Relaxed point defects in Ba4Ta2O9 (P321)

Each is one defect in a periodic cell, named by the atoms that it adds and removes. Nearby atoms may have rearranged, and its site needn't be the most stable one. Unless it was free, the lattice is the bulk crystal's, which may come from another functional.

Ba in place of one O atom (Ba25O53Ta12, charge -5, atomic moments summing to 0.4 μB), loosely relaxed in r2SCAN:
90
Lattice="10.2973 0 0 5.1487 8.9178 0 0 0 16.9613" pbc="T T T"
Ba 3.608 0.015 0.037
O 6.164 1.538 0.016
O 3.422 2.775 0.027
Ba 8.471 3.072 0.041
O 5.899 4.53 0.023
Ba 3.397 5.786 0.031
Ta 10.305 5.924 0.656
O 9.574 1.504 1.873
O 14.602 7.489 1.866
O 6.896 8.88 1.939
Ba 5.164 2.958 2.118
O 11.826 5.856 2.139
Ba 11.9 3.041 2.2
O 9.482 4.662 2.169
Ba 6.989 6.024 2.205
O 9.629 7.279 2.157
Ba 12.044 8.764 2.159
Ta 0.024 0.001 2.744
Ta 10.323 5.958 3.668
Ba 3.389 0.031 4.223
O 8.809 0.057 4.24
O 3.475 2.862 4.19
Ba 8.637 2.919 4.25
O 6.014 4.441 4.217
Ba 3.508 5.957 4.24
O 0.804 1.28 4.28
O 5.869 7.573 4.26
O 11.107 4.454 4.504
O 8.651 6.056 4.539
O 11.278 7.363 4.492
Ta 5.174 2.972 5.23
Ta 5.169 8.907 5.741
Ba 6.917 0.147 6.338
Ba 1.828 2.868 6.337
Ba 6.748 5.902 6.346
O 4.476 1.409 6.475
O 6.886 3.053 6.468
O 4.08 4.379 6.486
O 9.574 1.5 6.638
O 14.516 7.49 6.596
O 6.864 8.771 6.611
Ta 5.137 2.984 7.84
O 10.992 4.395 8.282
O 8.594 6.085 8.295
O 11.245 7.33 8.289
Ba 3.559 0.029 8.5
Ba 8.504 3.023 8.5
Ba 3.383 5.858 8.483
O 5.852 4.585 8.718
O 6.152 1.566 8.762
O 3.404 2.774 8.756
Ta 10.285 5.932 9.131
O 1.71 0.093 10.39
O 9.337 1.408 10.401
O 4.388 7.367 10.404
Ba 11.9 3.021 10.65
O 9.415 4.668 10.637
O 11.819 5.807 10.626
O 9.632 7.321 10.637
Ba 12.018 8.78 10.649
Ba 6.972 6.006 10.654
Ta 5.152 8.905 11.233
Ta 10.295 5.934 12.151
O 6.127 1.544 12.415
O 3.419 2.814 12.437
O 5.881 4.531 12.431
Ba 3.324 0.026 12.726
O 11.028 1.298 12.706
Ba 8.609 2.843 12.728
Ba 3.516 6.016 12.737
O 5.919 7.622 12.713
O 13.949 8.883 12.72
O 11.022 4.413 12.98
O 8.621 6.07 12.991
O 11.259 7.319 12.977
Ta 5.148 2.963 13.319
Ta 5.151 8.906 14.226
O 4.45 1.384 14.694
O 6.871 3.122 14.691
O 4.137 4.37 14.707
Ba 6.882 0.128 14.792
Ba 1.824 2.875 14.805
Ba 6.746 5.884 14.806
O 9.499 1.499 15.042
O 6.861 8.863 15.042
O 14.556 7.455 15.055
Ta 5.153 2.96 15.942
O 11.269 7.318 16.747
O 11.021 4.381 16.766
O 8.6 6.068 16.782

Ta in place of one Ba atom (Ba23O54Ta13, charge +3), loosely relaxed in r2SCAN:
90
Lattice="10.2973 0 0 5.1487 8.9178 0 0 0 16.9613" pbc="T T T"
O 6.168 1.662 0.336
O 3.549 3.118 0.381
Ta 10.217 6.029 0.587
O 6.169 4.678 0.923
O 1.597 0.37 1.68
O 14.251 7.598 1.729
O 9.312 1.477 2.024
Ba 11.865 3.009 2.137
O 8.851 4.708 2.111
O 9.594 7.288 2.133
Ba 11.932 8.77 2.132
O 11.583 5.693 2.217
Ta 7.016 5.341 2.503
Ta 5.115 8.851 2.537
O 6.179 6.956 3.012
Ta 10.185 5.877 3.661
O 6.216 4.209 3.771
O 5.961 1.376 4.046
O 3.49 3.067 3.961
Ba 3.473 5.978 4.118
Ba 8.416 8.811 4.066
O 0.85 0.898 4.209
O 14.152 8.632 4.235
Ba 8.611 2.679 4.291
O 8.348 5.968 4.27
O 10.747 4.243 4.43
O 11.092 7.156 4.644
Ta 5.108 2.823 4.877
Ta 5.153 8.889 5.788
O 4.391 1.589 6.267
Ba 1.85 2.963 6.323
O 6.679 2.994 6.297
O 4.404 4.252 6.275
Ba 6.819 0.053 6.359
Ba 6.805 5.801 6.409
O 4.358 7.287 6.436
O 6.92 8.552 6.395
O 9.577 1.438 6.657
Ta 5.176 2.993 7.854
O 11.03 4.405 8.281
O 8.641 6.124 8.275
O 11.36 7.331 8.284
Ba 8.572 3.078 8.54
Ba 3.425 5.901 8.514
Ba 8.65 8.911 8.453
O 6.067 1.523 8.629
O 3.453 2.899 8.62
O 5.957 4.472 8.705
Ta 10.338 5.967 9.138
O 1.75 0.166 10.356
O 9.365 1.509 10.392
O 4.387 7.451 10.366
O 9.469 4.721 10.633
O 11.861 5.874 10.635
O 9.666 7.385 10.594
Ba 11.945 3.121 10.707
Ba 7.045 6.088 10.675
Ba 12.019 8.836 10.695
Ta 10.328 0.065 11.188
Ta 10.33 6.016 12.16
O 6.011 4.522 12.518
Ba 3.334 0.104 12.684
O 8.826 0.082 12.697
O 0.796 1.371 12.675
O 6.038 1.607 12.658
Ba 8.688 2.922 12.715
O 3.499 3.054 12.665
Ba 13.839 6.146 12.701
O 5.919 7.686 12.674
O 11.013 4.484 13.017
O 8.635 6.214 12.953
O 11.316 7.398 12.977
Ta 5.215 3.111 13.426
Ta 10.325 0.071 14.17
Ba 6.912 0.179 14.809
Ba 1.817 2.986 14.831
Ba 6.791 6.008 14.776
O 1.768 0.001 14.965
O 9.572 1.61 14.995
O 6.719 3.215 15.005
O 4.458 4.392 15.009
O 14.536 7.555 15.012
O 4.49 1.73 15.079
Ta 5.169 2.982 16.411
O 8.599 6.231 16.65
O 11.288 7.334 16.755
Ba 8.582 3.009 16.944
O 10.909 4.399 16.86
Ba 13.655 5.933 16.898
Ba 8.555 8.912 16.935

Ta in place of one Ba atom (Ba23O54Ta13, charge +2, atomic moments summing to 0.7 μB), loosely relaxed in r2SCAN:
90
Lattice="10.2973 0 0 5.1487 8.9178 0 0 0 16.9613" pbc="T T T"
Ba 8.618 2.961 0.014
O 6.141 1.593 0.317
O 3.571 3.114 0.406
Ta 10.192 6.029 0.571
O 6.232 4.504 0.886
O 1.636 0.336 1.708
O 14.312 7.549 1.731
O 9.348 1.429 2.033
O 8.941 4.784 1.975
Ba 11.855 2.996 2.144
O 9.6 7.32 2.123
O 11.624 5.714 2.224
Ba 11.974 8.747 2.154
Ta 7.04 5.366 2.487
Ta 5.168 8.787 2.574
O 6.153 6.997 3.295
Ta 10.201 5.87 3.624
O 5.906 4.346 3.761
O 6.012 1.435 4.024
O 3.412 2.858 4
Ba 3.552 5.972 4.09
Ba 8.421 8.818 4.086
O 0.83 0.928 4.228
Ba 8.582 2.735 4.236
O 8.338 5.803 4.199
O 14.116 8.637 4.244
O 10.78 4.251 4.415
O 10.976 7.199 4.652
Ta 5.101 2.869 4.827
Ta 15.428 8.891 5.779
Ba 6.804 0.072 6.337
O 4.446 1.576 6.304
Ba 1.85 2.928 6.309
O 6.677 3.037 6.269
O 4.336 4.225 6.275
Ba 6.775 5.809 6.346
O 4.351 7.283 6.444
O 6.899 8.581 6.417
O 9.539 1.433 6.65
Ta 5.163 2.972 7.83
O 11.046 4.413 8.284
O 8.638 6.109 8.261
O 11.344 7.341 8.286
Ba 8.646 8.899 8.437
Ba 8.556 3.09 8.514
Ba 3.417 5.887 8.493
O 6.123 1.554 8.634
O 3.461 2.859 8.645
O 5.928 4.492 8.657
Ta 10.331 5.967 9.132
O 1.747 0.154 10.353
O 9.368 1.509 10.374
O 4.382 7.444 10.366
O 9.463 4.721 10.631
O 11.856 5.877 10.639
O 9.659 7.384 10.592
Ba 11.944 3.123 10.704
Ba 7.026 6.062 10.673
Ba 12.012 8.839 10.692
Ta 10.321 0.066 11.179
Ta 10.326 6.015 12.16
O 6.024 4.513 12.571
Ba 3.33 0.099 12.681
O 8.825 0.091 12.685
O 0.8 1.37 12.661
O 6.021 1.606 12.666
Ba 8.671 2.927 12.723
O 3.499 3.091 12.68
Ba 3.545 6.14 12.708
O 5.915 7.686 12.673
O 8.628 6.22 12.943
O 11.004 4.483 13.021
O 11.309 7.397 12.982
Ta 5.204 3.094 13.482
Ta 10.327 0.075 14.163
Ba 6.893 0.191 14.827
Ba 1.844 2.98 14.84
Ba 6.783 6.009 14.789
O 1.766 0.021 14.964
O 9.58 1.622 14.978
O 6.751 3.205 15.035
O 14.524 7.571 15.007
O 4.509 1.786 15.083
O 4.485 4.413 15.055
Ta 5.238 3.051 16.508
O 8.657 6.301 16.535
O 10.934 4.419 16.835
O 11.314 7.35 16.791
Ba 3.46 0.041 16.937
Ba 13.622 5.934 16.901
